Relaxed structures from a DFT study of the aqueous cleavage of the In-O bond of In(OH)2(H2O)-OIn(OH)2(H2O) (a cluster model of In2O3) by HF with H3O⁺; 3 further explicit waters, its parts already together

They can include metastable forms and fragments. Learned potentials proposed many of the starting structures.

The reactants' complex (1 F, 18 H, 2 In and 11 O atoms, charge +1, singlet), relaxed in B3LYP-D4 in a continuum of water:
32
pbc="F F F"
O -3.189 1.059 -2.99
In -1.194 0.885 -2.517
O -0.036 -0.786 -3.031
O -0.834 1.798 -4.656
O -1.415 0.026 -0.508
In 0.27 -0.324 0.723
O 1.281 1.542 0.143
O 1.134 -1.504 -0.919
O -0.572 -2.176 1.632
F 1.1 -2.515 3.492
O -0.07 2.484 -1.757
O 2.091 -0.817 1.913
O -0.084 -0.522 4.689
O -0.626 0.726 2.455
H -3.714 0.658 -2.281
H 0.536 -0.597 -3.79
H 0.1 1.809 -4.923
H -1.294 1.31 -5.36
H 2.205 1.407 -0.121
H 2.098 -1.416 -0.995
H 0.031 -2.461 2.397
H -0.604 -2.919 1.007
H -0.879 -0.83 5.152
H -0.316 1.643 2.537
H 0.721 -1.223 -1.838
H -0.441 0.278 3.346
H 1.83 -1.5 2.619
H 2.456 -0.052 2.386
H -2.145 0.431 -0.014
H 0.357 -1.343 4.337
H 0.788 1.978 -0.674
H 0.417 2.951 -2.453

The products' complex (1 F, 18 H, 2 In and 11 O atoms, charge +1, singlet), relaxed in B3LYP-D4 in a continuum of water:
32
pbc="F F F"
O -0.644 -1.679 -2.795
In 1.127 -1.213 -1.827
O 0.82 -1.785 0.153
O 2.927 -1.65 -2.686
O 1.168 0.935 -1.769
In -2.081 0.77 -0.201
O -0.952 2.079 1.224
O -1.448 -0.912 1.011
O -1.218 1.847 -1.743
F -3.916 1.248 0.511
O 1.885 -0.296 2.104
O 1.691 1.946 0.635
O -0.516 0.3 3.251
O -2.735 -0.752 -1.68
H -0.598 -1.466 -3.739
H 0.923 -2.744 0.258
H 1.501 1.302 -0.902
H 3.032 -2.612 -2.75
H -0.898 1.628 2.102
H -0.577 -1.315 0.656
H -1.677 1.648 -2.574
H 0.215 1.319 -1.842
H 0.001 2.165 0.951
H 2.701 -0.662 2.474
H -1.231 -0.609 1.929
H 1.581 -0.929 1.394
H 2.343 2.645 0.795
H 1.917 1.192 1.24
H 0.427 0.071 3.061
H -0.656 0.175 4.201
H -3.208 -1.502 -1.285
H -1.905 -1.146 -2.157

An intermediate (1 F, 18 H, 2 In and 11 O atoms, charge +1, singlet), relaxed in B3LYP-D4 in a continuum of water:
32
pbc="F F F"
O -3.652 -2.036 -1.823
In -2.016 -1.297 -0.862
O -0.268 -2.429 -0.706
O -2.379 -0.345 0.955
O -1.101 0.445 -1.69
In 0.697 1.207 -0.749
O -0.359 3.018 -0.003
O 0.135 0.4 1.241
O 1.604 -0.744 -1.373
F 1.411 2.216 -2.388
O -2.78 2.294 0.696
O 3.49 -0.497 1.501
O 1.206 -2.067 1.507
O 2.577 1.685 0.336
H -3.367 -2.689 -2.483
H -0.337 -3.292 -1.14
H -1.751 1.156 -1.81
H -2.832 -0.891 1.615
H -0.433 3.721 -0.669
H 0.595 -0.458 1.442
H 1.806 -0.751 -2.323
H 0.926 -1.481 -1.219
H -1.305 2.791 0.279
H -3.072 2.668 1.541
H -0.84 0.159 1.267
H -2.722 1.31 0.844
H 2.748 -1.144 1.476
H 4.208 -0.911 0.997
H 0.927 -2.587 2.275
H 0.644 -2.363 0.739
H 2.973 0.864 0.77
H 3.269 2.048 -0.242

An intermediate (1 F, 18 H, 2 In and 11 O atoms, charge +1, singlet), relaxed in B3LYP-D4 in a continuum of water:
32
pbc="F F F"
O 3.293 2.32 1.007
In 2.403 0.974 -0.219
O 3.303 -0.831 -0.618
O 1.189 1.505 -1.81
O 0.653 0.072 0.857
In -0.536 -1.674 -0.328
O -2.216 -0.238 -0.612
O 1.478 -2.634 -0.3
O -1.119 -2.159 1.621
F -1.404 -3.23 -1.365
O -2.802 -0.163 2.051
O -0.976 1.833 1.606
O -1.279 2.227 -1.099
O 0.131 -0.815 -2.258
H 2.879 3.188 0.883
H 4.101 -0.954 -0.081
H -0.018 0.815 1.192
H 1.669 1.958 -2.52
H -1.915 0.677 -0.875
H 1.64 -3.123 0.524
H -1.518 -3.042 1.629
H -0.353 2.078 -1.434
H -2.658 -0.126 0.266
H -2.234 -0.993 2.044
H 2.243 -1.961 -0.392
H -3.6 -0.36 2.562
H -1.736 1.269 1.88
H -1.22 2.184 0.718
H -1.703 2.854 -1.704
H 0.968 -0.373 1.665
H 0.782 -1.382 -2.702
H 0.554 0.106 -2.189
